Relaxed structures from a DFT study of O at the asymmetric 52.2° grain boundary (3 -4 0)/(2 -11 10) (Σ75) in bcc W

They can include metastable forms and reference structures, such as a clean host or a free molecule. Learned potentials proposed many of the starting structures, and made any amorphous part.

A form of the boundary (8 O and 292 W atoms), relaxed in r2SCAN:
300
Lattice="9.507 0 -0.0064 -3.169 15.8449 0.006 2.431 3.143 31.6372" pbc="T T T"
W 0.806 6.814 0.142
W 3.972 6.818 0.142
W 7.138 6.815 0.145
W -0.769 4.594 0.448
W 2.399 4.594 0.448
W 5.567 4.598 0.449
W 0.806 2.365 0.749
W 7.149 2.368 0.749
W 3.976 2.367 0.754
W 2.369 0.159 1.113
W 5.541 0.158 1.117
W 8.709 0.158 1.115
W -2.41 13.797 1.455
W 0.76 13.799 1.452
W 3.93 13.797 1.458
W -0.827 11.573 1.77
W 2.339 11.567 1.77
W 5.511 11.574 1.775
W 0.789 9.338 2.071
W 3.962 9.338 2.086
W 7.12 9.34 2.077
W -0.759 7.128 2.372
W 2.411 7.124 2.39
W 5.573 7.131 2.393
W 7.172 4.928 2.644
W 0.838 4.919 2.65
W 4.001 4.927 2.651
W 5.574 2.688 2.933
W 8.743 2.68 2.949
W 2.389 2.678 2.952
W 3.92 0.465 3.348
W 0.745 0.463 3.357
W 7.097 0.471 3.36
W -0.859 14.14 3.683
W 2.307 14.131 3.681
W 5.469 14.155 3.69
W 0.729 11.913 3.958
W 3.886 11.891 3.96
W 7.064 11.903 3.952
W -0.817 9.648 4.279
W 2.4 9.635 4.294
W 5.554 9.651 4.334
W 0.861 7.403 4.603
W 7.195 7.424 4.616
W 4.03 7.424 4.67
W 2.487 5.211 4.905
W 5.647 5.223 4.886
W 8.819 5.224 4.862
W 4.049 3.005 5.034
W 7.217 3.017 5.049
W 0.86 2.997 5.082
W 5.406 0.795 5.595
W 2.195 0.757 5.658
W 8.551 0.78 5.788
W 0.621 14.511 6.015
W 3.758 14.485 5.982
W 6.91 14.452 5.986
W 2.212 12.24 6.134
W 5.359 12.233 6.072
W -0.943 12.314 6.111
W 0.759 9.931 6.34
W 4.008 10.008 6.502
W 7.157 9.993 6.498
W -0.618 7.65 6.846
W 2.442 7.716 6.94
W 5.816 7.675 6.882
W 2.636 2.978 7.134
W 4.194 5.324 7.13
W 7.345 5.424 7.119
W 5.836 3.022 7.153
W 8.977 3.252 7.224
W 1.037 5.452 7.164
O 4.14 7.194 8.116
W 2.195 10.522 8.374
W -0.436 11.247 8.372
W 6.461 12.112 8.367
W 3.793 12.806 8.37
W 1.111 13.446 8.441
W -1.491 14.281 8.445
W 5.312 15.014 8.47
W 2.649 15.79 8.493
O 6.489 8.744 8.716
W -0.011 16.526 8.678
O -0.397 8.161 8.793
W 9.994 1.359 8.874
O 3.989 9.538 8.96
W 7.304 2.058 9.134
W 4.495 2.931 9.317
W 1.847 3.734 9.406
W 8.747 4.45 9.501
W 6.087 5.086 9.527
W 3.416 5.902 9.678
W 0.821 6.664 9.684
W 7.614 7.275 9.786
W 5.078 8.016 10.016
W 2.502 8.757 10.268
W -0.026 9.538 10.274
W 6.866 10.261 10.263
W 4.258 11.063 10.374
W 1.572 11.801 10.596
W -1.084 12.525 10.629
W 5.794 13.281 10.678
W 3.146 14.012 10.737
W 0.497 14.755 10.813
W 7.353 15.483 10.908
W 4.689 16.183 11.04
W 2.019 16.921 11.172
W 2.523 1.824 11.3
W 9.378 2.554 11.418
W 6.713 3.297 11.542
W 4.051 4.059 11.679
W 1.406 4.795 11.786
W 8.274 5.526 11.866
W 5.638 6.251 11.99
W 3 6.978 12.132
W 0.366 7.718 12.216
W 7.258 8.471 12.273
W 4.657 9.223 12.403
W 2.027 9.981 12.548
W -0.622 10.716 12.63
W 6.266 11.455 12.69
W 3.645 12.212 12.81
W 0.99 12.961 12.913
W 7.859 13.697 12.995
W 5.215 14.423 13.083
W 2.566 15.161 13.19
W -0.088 15.894 13.292
W 6.763 16.628 13.406
W 7.284 1.516 13.524
W 4.631 2.251 13.645
W 1.974 2.988 13.76
W 8.833 3.728 13.871
W 6.191 4.461 13.982
W 3.548 5.2 14.108
W 0.903 5.941 14.211
W 7.772 6.683 14.303
W 5.143 7.429 14.406
W 2.509 8.171 14.529
W -0.119 8.915 14.615
W 6.756 9.656 14.704
W 4.125 10.403 14.822
W 1.488 11.152 14.934
W 8.359 11.89 15.015
W 5.725 12.631 15.114
W 3.085 13.373 15.219
W 0.445 14.113 15.33
W 7.306 14.847 15.428
W 4.659 15.584 15.538
W 2.01 16.315 15.649
W -0.641 17.054 15.764
W 9.388 1.942 15.874
W 6.738 2.68 15.989
W 4.088 3.412 16.1
W 1.441 4.149 16.21
W 8.303 4.882 16.308
W 5.662 5.623 16.419
W 3.022 6.365 16.524
W 0.388 7.105 16.623
W 7.26 7.844 16.704
W 4.623 8.592 16.817
W 1.992 9.34 16.934
W 8.867 10.081 17.023
W 6.239 10.825 17.109
W 3.605 11.566 17.232
W 0.976 12.313 17.336
W 7.845 13.054 17.427
W 5.2 13.796 17.53
W 2.556 14.534 17.656
W -0.085 15.267 17.767
W 6.773 16.008 17.878
W 4.117 16.744 17.993
W 1.464 17.479 18.114
W 1.985 2.368 18.232
W 8.835 3.101 18.346
W 6.182 3.835 18.448
W 3.533 4.572 18.555
W 0.888 5.298 18.643
W 7.758 6.035 18.725
W 5.103 6.784 18.828
W 2.482 7.541 18.948
W 9.369 8.28 19.008
W 6.72 9.014 19.09
W 4.09 9.772 19.235
W 1.49 10.525 19.365
W 8.381 11.277 19.422
W 5.748 12.017 19.506
W 3.11 12.745 19.648
W 0.473 13.47 19.772
W 7.342 14.201 19.852
W 4.697 14.936 19.959
W 2.035 15.698 20.096
W -0.631 16.442 20.22
W 6.224 17.171 20.338
W 6.728 2.074 20.466
W 4.058 2.812 20.599
W 1.394 3.513 20.73
W 8.251 4.241 20.825
W 5.601 4.984 20.901
W 2.953 5.715 20.96
W 9.831 6.47 21.009
W 7.176 7.194 21.042
W 4.49 7.933 21.264
W 1.882 8.735 21.375
W 8.773 9.457 21.364
W 6.246 10.238 21.37
W 3.669 10.98 21.622
W 1.134 11.721 21.852
W 7.927 12.332 21.955
W 5.331 13.093 21.96
W 2.661 13.91 22.111
W 0.001 14.546 22.137
W 6.901 15.261 22.232
W 4.253 16.065 22.321
W 1.444 16.938 22.505
O 4.759 9.458 22.678
O 9.145 10.835 22.845
W -1.247 17.636 22.764
O 2.259 10.252 22.922
W 8.759 2.469 22.96
W 6.099 3.205 23.145
W 3.436 3.981 23.168
W 10.239 4.715 23.193
W 7.637 5.55 23.197
W 4.954 6.19 23.268
W 2.287 6.883 23.271
W 9.183 7.748 23.267
W 6.553 8.474 23.265
O 4.608 11.802 23.523
W -0.229 15.743 24.414
W 7.71 13.543 24.474
W 1.403 13.572 24.519
W 4.553 13.671 24.508
W 2.912 15.973 24.485
W 6.112 16.017 24.505
W 6.305 11.279 24.698
W 2.932 11.321 24.756
W 9.366 11.345 24.792
W 1.59 9.002 25.14
W 4.74 8.987 25.137
W 7.988 9.065 25.298
W 9.691 6.682 25.527
W 6.535 6.756 25.504
W 8.127 4.485 25.623
W 3.389 6.762 25.566
W 1.838 4.543 25.652
W 4.99 4.511 25.656
W 0.196 18.216 25.85
W 3.342 18.201 26.044
W 6.552 18.238 25.98
W 1.53 15.979 26.589
W 4.698 15.991 26.604
W 7.888 15.998 26.556
W 6.26 13.785 26.733
W -0.072 13.772 26.776
W 3.1 13.772 26.752
W 1.553 11.572 27.022
W 4.717 11.571 26.968
W 7.887 11.593 27.035
W 3.194 9.345 27.304
W 6.348 9.361 27.344
W 9.565 9.348 27.359
W 1.684 7.092 27.686
W 4.861 7.104 27.678
W 8.019 7.082 27.681
W 3.279 4.84 27.948
W 6.44 4.865 27.957
W 9.607 4.856 27.956
W 1.651 18.525 28.278
W 4.828 18.53 28.29
W 8.003 18.532 28.281
W 0.004 16.316 28.689
W 3.173 16.308 28.705
W 6.359 16.317 28.686
W 1.575 14.068 28.994
W 4.746 14.069 28.987
W 7.91 14.076 28.988
W 3.174 11.865 29.245
W 6.337 11.872 29.248
W 9.506 11.868 29.266
W 1.628 9.655 29.561
W 4.785 9.657 29.552
W 7.959 9.657 29.568
W 3.236 7.422 29.863
W 6.409 7.429 29.868
W 9.575 7.422 29.868
W 4.818 5.198 30.18
W 7.987 5.197 30.186
W 11.157 5.198 30.183
W 0.039 18.837 30.523
W 3.207 18.838 30.521
W 6.378 18.836 30.525
W 1.599 16.628 30.889
W 4.772 16.629 30.884
W 7.942 16.63 30.889
W 3.18 14.397 31.189
W 6.348 14.402 31.19
W 9.517 14.402 31.19
W 1.61 12.18 31.493
W 4.775 12.177 31.496
W 7.942 12.182 31.496

The guest in the perfect crystal (1 O and 144 W atoms), relaxed in r2SCAN:
145
Lattice="14.4354 0 0 -3.3045 14.0521 0 -6.0872 -6.6128 11.296" pbc="T T T"
W 2.835 3.546 -0.001
W 5.57 7.029 0.002
W 8.343 10.529 0.002
O 0.596 1.664 0.083
W -0.421 3.309 0.34
W 2.439 6.66 0.316
W 5.22 10.161 0.314
W 7.994 13.671 0.316
W 10.95 2.761 0.632
W -0.698 6.308 0.635
W 2.092 9.786 0.631
W 4.873 13.295 0.63
W 7.831 2.381 0.946
W 10.603 5.902 0.947
W -1.037 9.411 0.946
W 1.749 12.916 0.945
W 4.713 2.002 1.261
W 7.482 5.514 1.257
W 10.263 9.023 1.259
W -1.379 12.535 1.264
W 4.356 5.139 1.572
W 7.132 8.645 1.572
W 9.9 12.126 1.582
W 1.648 1.616 1.731
W 12.827 1.235 1.915
W 1.228 4.764 1.893
W 4.005 8.269 1.885
W 6.782 11.778 1.886
W 9.737 0.864 2.197
W -1.933 4.405 2.217
W 0.875 7.894 2.201
W 3.657 11.402 2.199
W 6.618 0.484 2.515
W 9.392 4.001 2.515
W -2.259 7.516 2.517
W 0.53 11.022 2.517
W 6.269 3.621 2.831
W 9.045 7.132 2.826
W -2.603 10.641 2.83
W 3.51 0.095 2.853
W 0.348 -0.28 3.146
W 5.918 6.754 3.14
W 8.694 10.26 3.145
W 3.159 3.253 3.169
W 5.567 9.889 3.447
W 11.654 -0.651 3.454
W -0.001 2.868 3.461
W 2.789 6.377 3.458
W 8.528 -1.029 3.767
W -3.129 2.484 3.771
W -0.343 6.001 3.772
W 2.441 9.508 3.767
W 5.404 -1.415 4.086
W 8.18 2.105 4.083
W -3.48 5.62 4.09
W -0.69 9.13 4.085
W 2.267 -1.791 4.4
W 5.059 1.725 4.405
W 7.831 5.236 4.393
W -3.821 8.751 4.395
W -0.865 -2.168 4.71
W 1.924 1.345 4.742
W 4.707 4.865 4.714
W 7.485 8.37 4.706
W 10.441 -2.544 5.02
W -1.212 0.969 5.03
W 1.569 4.484 5.027
W 4.352 7.995 5.02
W 7.31 -2.924 5.334
W 10.093 0.59 5.334
W -1.563 4.106 5.34
W 1.222 7.616 5.339
W 4.18 -3.304 5.652
W 6.964 0.21 5.652
W -4.692 3.721 5.652
W -1.909 7.238 5.652
W 3.834 -0.171 5.967
W 6.617 3.345 5.966
W -5.033 6.852 5.96
W -2.255 10.37 5.964
W 0.701 -0.548 6.28
W 3.485 2.965 6.28
W 6.266 6.476 6.274
W -5.379 9.993 6.269
W -2.425 -0.919 6.586
W 0.351 2.587 6.593
W 3.134 6.098 6.591
W 5.918 9.616 6.559
W 8.874 -1.301 6.901
W -2.779 2.21 6.906
W 0.002 5.722 6.905
W 2.787 9.234 6.897
W 5.742 -1.682 7.218
W 8.529 1.83 7.218
W -3.124 5.341 7.222
W -0.343 8.855 7.22
W 2.613 -2.064 7.532
W 5.395 1.451 7.533
W -6.254 4.961 7.529
W -3.469 8.474 7.53
W -0.514 -2.44 7.843
W 5.05 4.579 7.846
W -6.584 8.09 7.816
W 2.263 1.068 7.852
W -3.629 -2.804 8.13
W -0.865 0.694 8.161
W 1.909 4.2 8.155
W 4.695 7.711 8.154
W 7.65 -3.193 8.469
W -3.994 0.318 8.469
W -1.216 3.827 8.475
W 1.565 7.339 8.472
W 4.521 -3.579 8.787
W 7.309 -0.06 8.786
W -4.343 3.448 8.788
W -1.561 6.96 8.788
W 1.397 -3.957 9.101
W 4.17 -0.441 9.096
W 6.962 3.066 9.101
W -4.686 6.58 9.101
W -1.723 -4.334 9.411
W 1.046 -0.824 9.415
W 3.826 2.686 9.413
W -7.816 6.198 9.407
W -4.824 -4.692 9.558
W -2.079 -1.198 9.727
W 0.696 2.308 9.728
W 3.462 5.791 9.716
W 6.386 -5.099 10.025
W -5.209 -1.572 10.036
W -2.431 1.933 10.043
W 0.347 5.44 10.042
W 6.065 -1.932 10.35
W 3.302 -5.474 10.36
W -5.56 1.555 10.356
W -2.778 5.065 10.358
W 0.186 -5.849 10.67
W 2.957 -2.336 10.67
W 5.742 1.172 10.669
W -5.907 4.679 10.67
W -2.898 -6.249 10.978
W -0.162 -2.719 10.985
W 2.609 0.795 10.984
W 5.397 4.273 10.982
W 5.009 7.26 11.287

The guest in the perfect crystal (1 O and 144 W atoms), relaxed in r2SCAN:
145
Lattice="14.4354 0 0 -3.3045 14.0521 0 -6.0872 -6.6128 11.296" pbc="T T T"
W 5.567 7.027 0
W 8.344 10.534 -0.001
W -0.356 3.162 0.266
W 2.438 6.65 0.311
W 5.215 10.157 0.315
W 7.969 13.657 0.294
W 10.923 2.766 0.61
W -0.697 6.276 0.628
W 2.087 9.779 0.627
W 4.864 13.29 0.626
W 7.828 2.378 0.94
W 10.604 5.891 0.939
W -1.043 9.399 0.942
W 1.744 12.91 0.942
W -1.384 12.53 1.249
W 4.729 2.002 1.25
W 7.476 5.512 1.255
W 10.259 9.018 1.254
W 1.731 1.644 1.493
W 4.353 5.136 1.57
W 7.128 8.642 1.569
W 9.906 12.149 1.564
W 12.69 1.221 1.843
W 1.223 4.76 1.878
W 4.001 8.266 1.883
W 6.776 11.772 1.884
W 9.703 0.854 2.198
W -1.923 4.378 2.192
W 0.871 7.888 2.196
W 3.652 11.396 2.197
W 6.603 0.479 2.513
O 0.086 1.36 2.505
W 9.385 3.997 2.512
W -2.261 7.502 2.508
W 0.526 11.014 2.509
W 3.484 0.095 2.829
W 6.262 3.618 2.825
W 9.041 7.128 2.824
W -2.605 10.606 2.824
W 3.137 3.244 3.144
W 5.914 6.751 3.138
W 8.692 10.255 3.137
W 0.371 -0.452 3.179
W 11.646 -0.665 3.457
W -0.012 3.022 3.526
W 2.786 6.376 3.451
W 5.564 9.881 3.452
W 8.518 -1.038 3.767
W 11.296 2.484 3.772
W -0.35 6.024 3.771
W 2.437 9.503 3.766
W 5.394 -1.417 4.082
W 8.172 2.1 4.079
W -3.484 5.617 4.078
W -0.694 9.127 4.08
W 2.278 -1.822 4.411
W 5.052 1.722 4.394
W 7.824 5.235 4.394
W -3.829 8.741 4.395
W -0.877 -2.206 4.727
W 4.698 4.859 4.71
W 7.477 8.366 4.706
W 1.942 1.342 4.754
W 10.432 -2.555 5.022
W 1.576 4.506 5.045
W 4.35 7.992 5.021
W -1.236 0.956 5.071
W 7.306 -2.929 5.334
W 10.078 0.583 5.336
W 1.22 7.614 5.337
W -1.58 4.123 5.36
W 6.955 0.205 5.65
W 9.734 3.72 5.65
W -1.916 7.232 5.651
W 0.877 10.741 5.654
W 3.83 -0.173 5.966
W 6.608 3.34 5.964
W -5.047 6.851 5.962
W -2.259 10.353 5.969
W 0.696 -0.556 6.287
W 3.481 2.962 6.28
W 6.263 6.473 6.275
W -5.397 9.98 6.282
W -2.439 -0.933 6.592
W 0.348 2.586 6.6
W 3.137 6.101 6.596
W 5.912 9.607 6.588
W 8.869 -1.31 6.903
W -2.787 2.203 6.906
W -0.001 5.725 6.912
W 2.783 9.231 6.903
W 5.741 -1.688 7.218
W 8.52 1.824 7.217
W -3.138 5.339 7.224
W -0.347 8.849 7.218
W 2.612 -2.07 7.534
W 5.391 1.446 7.532
W 8.171 4.956 7.53
W -3.479 8.47 7.531
W -0.521 -2.448 7.846
W 5.045 4.579 7.846
W -6.607 8.09 7.841
W 2.258 1.066 7.852
W -3.651 -2.824 8.154
W -0.867 0.689 8.164
W 1.914 4.203 8.163
W 4.696 7.716 8.153
W 7.653 -3.207 8.464
W -4 0.31 8.471
W -1.22 3.823 8.476
W 1.563 7.336 8.47
W 4.518 -3.581 8.784
W 7.306 -0.07 8.785
W -4.35 3.44 8.787
W -1.568 6.955 8.786
W 1.39 -3.961 9.099
W 4.174 -0.447 9.099
W 6.958 3.063 9.1
W -4.693 6.57 9.093
W -1.73 -4.339 9.405
W 1.045 -0.827 9.414
W 3.826 2.685 9.414
W 6.609 6.194 9.411
W -4.867 -4.718 9.717
W -2.084 -1.198 9.721
W 0.695 2.306 9.729
W 3.478 5.815 9.725
W 6.43 -5.099 10.031
W -5.218 -1.582 10.037
W -2.436 1.929 10.042
W 0.342 5.434 10.036
W 3.292 -5.478 10.348
W 6.086 -1.961 10.351
W -5.565 1.548 10.353
W -2.784 5.059 10.355
W 0.175 -5.858 10.666
W 2.95 -2.336 10.663
W 5.739 1.169 10.668
W -5.911 4.678 10.667
W -2.928 -6.243 10.957
W -0.172 -2.719 10.98
W 2.607 0.793 10.983
W 5.392 4.295 10.981
W 5.041 7.418 11.245
W -3.278 -3.082 11.271

The guest in the perfect crystal (1 O and 144 W atoms), relaxed in r2SCAN:
145
Lattice="14.4354 0 0 -3.3045 14.0521 0 -6.0872 -6.6128 11.296" pbc="T T T"
W 5.567 7.031 0.002
W 8.345 10.535 0.003
W -0.372 3.312 0.276
W 2.439 6.656 0.317
W 5.217 10.16 0.316
W 7.994 13.668 0.311
W 10.951 2.765 0.625
W -0.699 6.305 0.63
W 2.09 9.784 0.631
W 4.868 13.294 0.629
O -0.086 1.5 0.946
W 7.832 2.38 0.941
W 10.605 5.897 0.945
W -1.043 9.409 0.947
W 1.746 12.915 0.942
W 4.732 2.005 1.257
W 7.479 5.516 1.257
W 10.26 9.024 1.259
W -1.382 12.534 1.263
W 1.745 1.638 1.611
W 4.354 5.139 1.571
W 7.13 8.646 1.572
W 9.908 12.152 1.577
W 1.225 4.763 1.891
W 4.003 8.269 1.885
W 6.778 11.775 1.885
W 12.705 1.215 1.961
W 9.707 0.857 2.204
W -1.92 4.382 2.206
W 0.872 7.893 2.2
W 3.654 11.4 2.2
W 6.608 0.482 2.514
W 9.387 4.001 2.512
W -2.262 7.512 2.513
W 0.526 11.02 2.515
W 3.512 0.094 2.844
W 6.266 3.621 2.828
W 9.043 7.133 2.827
W -2.608 10.636 2.827
W 5.916 6.754 3.139
W 8.693 10.261 3.143
W 0.356 -0.303 3.188
W 3.162 3.254 3.161
W 11.627 -0.671 3.479
W 0.002 2.88 3.506
W 2.787 6.377 3.455
W 5.564 9.884 3.454
W 8.52 -1.034 3.77
W 11.276 2.489 3.793
W -0.348 6.004 3.769
W 2.436 9.506 3.768
W 5.398 -1.418 4.087
W 8.173 2.105 4.084
W -3.481 5.62 4.084
W -0.696 9.13 4.083
W 2.262 -1.793 4.4
W 5.056 1.725 4.402
W 7.828 5.24 4.395
W -3.827 8.75 4.397
W -0.87 -2.172 4.714
W 1.917 1.346 4.719
W 4.702 4.865 4.715
W 7.479 8.369 4.708
W 10.432 -2.556 5.03
W -1.221 0.965 5.034
W 1.566 4.483 5.026
W 4.348 7.993 5.021
W 7.303 -2.927 5.336
W 10.079 0.585 5.345
W -1.566 4.104 5.34
W 1.218 7.613 5.336
W 4.174 -3.306 5.652
W 6.958 0.208 5.652
W -4.698 3.728 5.658
W -1.914 7.236 5.651
W 3.83 -0.173 5.967
W 6.611 3.343 5.964
W -5.042 6.859 5.963
W -2.262 10.369 5.965
W 0.695 -0.547 6.286
W 3.481 2.963 6.28
W 6.264 6.475 6.274
W -5.392 9.989 6.28
W -2.437 -0.93 6.596
W 0.347 2.582 6.598
W 3.13 6.096 6.588
W 5.911 9.61 6.586
W 8.869 -1.305 6.904
W -2.784 2.208 6.909
W -0.001 5.719 6.905
W 2.786 9.233 6.898
W 5.736 -1.683 7.217
W 8.522 1.829 7.22
W -3.128 5.343 7.221
W -0.347 8.852 7.218
W 2.607 -2.065 7.532
W 5.391 1.45 7.533
W -6.254 4.96 7.527
W -3.476 8.474 7.533
W -0.521 -2.443 7.847
W 2.26 1.068 7.848
W 5.045 4.573 7.838
W -6.605 8.096 7.844
W 4.696 7.713 8.15
W -3.649 -2.821 8.158
W -0.869 0.691 8.163
W 1.906 4.198 8.154
W 7.652 -3.197 8.464
W -3.995 0.318 8.469
W -1.219 3.825 8.476
W 1.562 7.336 8.47
W 4.518 -3.58 8.784
W 7.303 -0.055 8.781
W -4.345 3.448 8.789
W -1.565 6.959 8.786
W 1.393 -3.959 9.101
W 4.166 -0.442 9.097
W 6.96 3.066 9.1
W -4.691 6.579 9.1
W -1.73 -4.336 9.414
W 1.042 -0.825 9.416
W 3.824 2.685 9.414
W 6.623 6.176 9.391
W -4.851 -4.709 9.679
W -2.084 -1.199 9.729
W 0.694 2.307 9.73
W 3.467 5.793 9.705
W 6.406 -5.095 9.996
W -5.211 -1.548 10.023
W -2.434 1.933 10.045
W 0.345 5.44 10.04
W 6.069 -1.932 10.339
W 3.296 -5.475 10.357
W -5.563 1.557 10.356
W -2.781 5.064 10.356
W 0.176 -5.853 10.672
W 2.954 -2.336 10.669
W 5.738 1.171 10.67
W -5.908 4.682 10.672
W -2.949 -6.237 10.978
W -0.17 -2.716 10.983
W 2.607 0.796 10.984
W 5.394 4.274 10.979
W 5.056 7.276 11.224
W -3.298 -3.089 11.293

The guest in the perfect crystal (1 O and 143 W atoms), relaxed in r2SCAN:
144
Lattice="14.4354 0 0 -3.3045 14.0521 0 -6.0872 -6.6128 11.296" pbc="T T T"
W 2.768 3.503 0.003
W 5.558 7.025 0.005
W 8.341 10.543 0.004
W -0.387 3.138 0.319
W 2.425 6.645 0.316
W 5.211 10.159 0.318
W 8.029 13.678 0.313
W 10.953 2.754 0.63
W -0.705 6.269 0.63
W 2.076 9.784 0.63
W 4.878 13.295 0.631
W 7.826 2.379 0.945
W 10.6 5.892 0.944
W -1.054 9.411 0.944
W 1.748 12.913 0.947
W -1.458 12.568 1.232
W 4.701 2.003 1.262
W 7.473 5.513 1.261
W 10.251 9.019 1.259
W 1.506 1.582 1.538
W 4.34 5.129 1.571
W 7.124 8.648 1.572
W 9.911 12.166 1.567
W 12.87 1.235 1.878
W 1.21 4.747 1.884
W 3.992 8.265 1.884
W 6.775 11.779 1.888
W 9.732 0.86 2.2
W -1.921 4.383 2.201
W 0.86 7.89 2.198
W 3.648 11.397 2.203
W 6.608 0.483 2.516
W 9.39 3.996 2.513
W -2.27 7.513 2.513
W 0.502 11.033 2.503
W 3.461 0.104 2.818
W 6.258 3.621 2.831
W 9.034 7.132 2.831
W -2.617 10.657 2.817
W 3.114 3.226 3.128
W 5.905 6.75 3.144
W 8.695 10.273 3.137
W 0.309 -0.278 3.151
W -0.005 2.851 3.442
W 11.645 -0.654 3.453
W 2.773 6.368 3.451
W 5.563 9.885 3.459
W 8.516 -1.034 3.772
W -3.128 2.475 3.761
W -0.356 5.993 3.767
W 2.428 9.508 3.764
W 5.382 -1.41 4.079
W 8.175 2.104 4.085
W -3.487 5.613 4.084
W -0.706 9.133 4.077
W 2.252 -1.789 4.387
W 5.037 1.722 4.393
W 7.819 5.236 4.401
W -3.834 8.751 4.395
W -0.879 -2.172 4.718
W 1.906 1.344 4.7
W 4.688 4.854 4.709
W 7.471 8.37 4.716
W 10.429 -2.547 5.027
W -1.225 0.965 5.033
W 1.554 4.472 5.02
W 4.34 7.991 5.025
W 7.297 -2.925 5.339
W 10.083 0.584 5.338
W -1.573 4.098 5.334
W 1.21 7.611 5.331
W 4.165 -3.304 5.646
W -1.918 7.234 5.648
W 6.95 0.209 5.652
W 9.732 3.721 5.655
W 3.819 -0.169 5.958
W 6.598 3.345 5.969
W -5.051 6.856 5.968
W -2.268 10.368 5.96
W 0.69 -0.549 6.275
W 3.469 2.965 6.274
W 6.255 6.475 6.285
W -5.403 9.986 6.28
W -2.443 -0.931 6.597
W 0.339 2.585 6.59
W 3.122 6.095 6.581
W 5.906 9.608 6.6
W 8.861 -1.312 6.91
W -2.794 2.206 6.906
W -0.002 5.719 6.905
W 2.772 9.233 6.896
W 5.733 -1.687 7.218
W 8.512 1.83 7.222
W -3.134 5.338 7.217
W -0.35 8.851 7.218
W 2.604 -2.063 7.528
W 5.382 1.45 7.531
W 8.158 4.97 7.547
W -3.479 8.474 7.53
W -0.528 -2.442 7.846
W 2.251 1.072 7.842
W 5.038 4.592 7.857
W -6.622 8.093 7.859
W -3.668 -2.838 8.173
W -0.878 0.688 8.163
W 1.916 4.21 8.165
W 4.657 7.713 8.155
W 7.649 -3.213 8.483
W -4.009 0.308 8.476
W -1.218 3.824 8.473
W 1.561 7.336 8.476
W 4.527 -3.587 8.791
W 7.295 -0.066 8.788
W -4.355 3.446 8.792
W -1.566 6.957 8.786
W 1.395 -3.957 9.099
W 4.165 -0.449 9.098
W 6.949 3.075 9.104
W -4.691 6.576 9.096
W -1.733 -4.333 9.411
W 1.036 -0.824 9.415
W 3.817 2.681 9.413
W 6.549 6.225 9.457
W -2.097 -1.208 9.732
W 0.69 2.311 9.731
W 3.476 5.827 9.736
W -4.919 -4.759 9.764
W 6.44 -5.103 10.048
W -5.227 -1.59 10.044
W -2.443 1.928 10.044
W 0.34 5.443 10.045
W 3.307 -5.475 10.356
W 6.076 -1.955 10.356
W -5.575 1.552 10.358
W -2.785 5.061 10.358
W 0.207 -5.849 10.667
W 2.955 -2.342 10.671
W 5.73 1.178 10.67
W -5.931 4.694 10.673
W -2.808 -6.214 10.971
W -0.175 -2.717 10.985
W 2.6 0.792 10.984
W 5.352 4.297 10.987
O -4.831 -6.46 11.17
